Relaxed surfaces of TaVSiO7 (P213)

Miller indices refer to the conventional cell with roughly a = 8.5 Å. A slab's termination, or an adsorbate's site, needn't be the most stable one. Unless it was free, the lattice is the bulk crystal's, which may come from another functional.

A (100) slab (28 O, 4 Si, 4 Ta and 4 V atoms), relaxed in r2SCAN with the first 24 atoms held:
40
Lattice="8.5488 0 0 0 8.5488 0 0 0 24.3688" pbc="T T F"
O 3.614 0.333 6.313
O 0.673 4.843 6.332
Si 3.306 0.881 7.702
V 0.979 5.306 7.792
O 0.431 6.991 7.937
O 3.765 2.461 8.058
O 2.745 5.046 8.094
O 1.714 0.827 8.253
Ta 4.232 4.08 8.837
O 4.185 0.041 8.92
Ta 0.106 0.106 8.903
O 0.026 4.275 8.898
O 6.046 3.482 9.309
O 6.872 7.78 9.345
O 8.037 1.771 9.59
O 4.822 5.952 9.566
Si 7.58 3.306 9.766
V 5.253 7.57 9.776
O 3.505 3.727 10.474
O 0.793 8.037 10.568
O 7.756 3.763 11.3
O 5.043 8.001 11.394
V 3.296 3.296 12.093
Si 0.969 7.58 12.103
O 3.677 1.68 12.418
O 0.576 6.041 12.381
O 1.73 3.651 12.644
O 2.468 7.875 12.657
O 8.457 0.002 12.906
O 4.411 4.298 12.895
Ta 8.352 4.335 12.924
Ta 4.307 8.356 13.047
O 6.796 5.118 13.593
O 5.789 0.75 13.819
O 4.735 6.718 13.809
O 8.076 2.694 13.885
V 7.557 0.996 14.067
Si 5.211 5.144 14.155
O 7.925 0.529 15.512
O 4.906 4.56 15.528

A (100) slab with H added as an adsorbate (1 H, 28 O, 4 Si, 4 Ta and 4 V atoms, net moment 1 μB), relaxed in r2SCAN with the first 24 atoms held:
41
Lattice="8.5488 0 0 0 8.5488 0 0 0 24.3688" pbc="T T F"
O 3.614 0.333 6.313
O 0.673 4.843 6.332
Si 3.306 0.881 7.702
V 0.979 5.306 7.792
O 0.431 6.991 7.937
O 3.765 2.461 8.058
O 2.745 5.046 8.094
O 1.714 0.827 8.253
Ta 4.232 4.08 8.837
O 4.185 0.041 8.92
Ta 0.106 0.106 8.903
O 0.026 4.275 8.898
O 6.046 3.482 9.309
O 6.872 7.78 9.345
O 8.037 1.771 9.59
O 4.822 5.952 9.566
Si 7.58 3.306 9.766
V 5.253 7.57 9.776
O 3.505 3.727 10.474
O 0.793 8.037 10.568
O 7.756 3.763 11.3
O 5.043 8.001 11.394
V 3.296 3.296 12.093
Si 0.969 7.58 12.103
O 0.526 6.053 12.352
O 3.628 1.637 12.555
O 1.676 3.663 12.707
O 2.48 7.797 12.652
O 8.502 0.023 12.932
O 4.541 4.281 12.907
Ta 8.416 4.314 12.905
Ta 4.286 8.405 13.02
O 6.891 5.177 13.735
O 5.819 0.728 13.823
O 8.008 2.698 13.915
O 4.736 6.749 13.889
Si 5.283 5.214 14.012
V 7.565 0.991 14.081
O 7.921 0.536 15.547
O 4.918 4.591 15.465
H 5.405 4.896 16.231

A (100) slab (28 O, 4 Si, 4 Ta and 4 V atoms), relaxed in HSE06+D4 with the first 24 atoms held:
40
Lattice="8.5488 0 0 0 8.5488 0 0 0 24.3688" pbc="T T F"
O 3.614 0.333 6.313
O 0.673 4.843 6.332
Si 3.306 0.881 7.702
V 0.979 5.306 7.792
O 0.431 6.991 7.937
O 3.765 2.461 8.058
O 2.745 5.046 8.094
O 1.714 0.827 8.253
Ta 4.232 4.08 8.837
O 4.185 0.041 8.92
Ta 0.106 0.106 8.903
O 0.026 4.275 8.898
O 6.046 3.482 9.309
O 6.872 7.78 9.345
O 8.037 1.771 9.59
O 4.822 5.952 9.566
Si 7.58 3.306 9.766
V 5.253 7.57 9.776
O 3.505 3.727 10.474
O 0.793 8.037 10.568
O 7.756 3.763 11.3
O 5.043 8.001 11.394
V 3.296 3.296 12.093
Si 0.969 7.58 12.103
O 3.671 1.695 12.417
O 0.584 6.04 12.39
O 1.741 3.647 12.616
O 2.468 7.888 12.651
O 4.392 4.297 12.886
Ta 8.35 4.337 12.916
O 8.454 8.548 12.904
Ta 4.306 8.359 13.041
O 6.788 5.108 13.561
O 5.794 0.749 13.789
O 4.732 6.723 13.785
O 8.082 2.69 13.856
V 7.554 1.001 14.039
Si 5.207 5.148 14.143
O 7.91 0.547 15.472
O 4.921 4.584 15.521

A (100) slab with H added as an adsorbate (1 H, 28 O, 4 Si, 4 Ta and 4 V atoms, net moment 1 μB), relaxed in HSE06+D4 with the first 24 atoms held:
41
Lattice="8.5488 0 0 0 8.5488 0 0 0 24.3688" pbc="T T F"
O 3.614 0.333 6.313
O 0.673 4.843 6.332
Si 3.306 0.881 7.702
V 0.979 5.306 7.792
O 0.431 6.991 7.937
O 3.765 2.461 8.058
O 2.745 5.046 8.094
O 1.714 0.827 8.253
Ta 4.232 4.08 8.837
O 4.185 0.041 8.92
Ta 0.106 0.106 8.903
O 0.026 4.275 8.898
O 6.046 3.482 9.309
O 6.872 7.78 9.345
O 8.037 1.771 9.59
O 4.822 5.952 9.566
Si 7.58 3.306 9.766
V 5.253 7.57 9.776
O 3.505 3.727 10.474
O 0.793 8.037 10.568
O 7.756 3.763 11.3
O 5.043 8.001 11.394
V 3.296 3.296 12.093
Si 0.969 7.58 12.103
O 0.521 6.057 12.355
O 3.622 1.643 12.582
O 2.484 7.799 12.641
O 1.675 3.676 12.699
O 8.507 0.029 12.927
O 4.526 4.295 12.898
Ta 8.421 4.313 12.896
Ta 4.284 8.417 13.014
O 6.887 5.172 13.709
O 5.831 0.724 13.791
O 8.005 2.692 13.888
O 4.74 6.764 13.873
Si 5.282 5.224 13.99
V 7.565 0.997 14.055
O 7.908 0.549 15.508
O 4.929 4.617 15.452
H 5.403 4.956 16.209
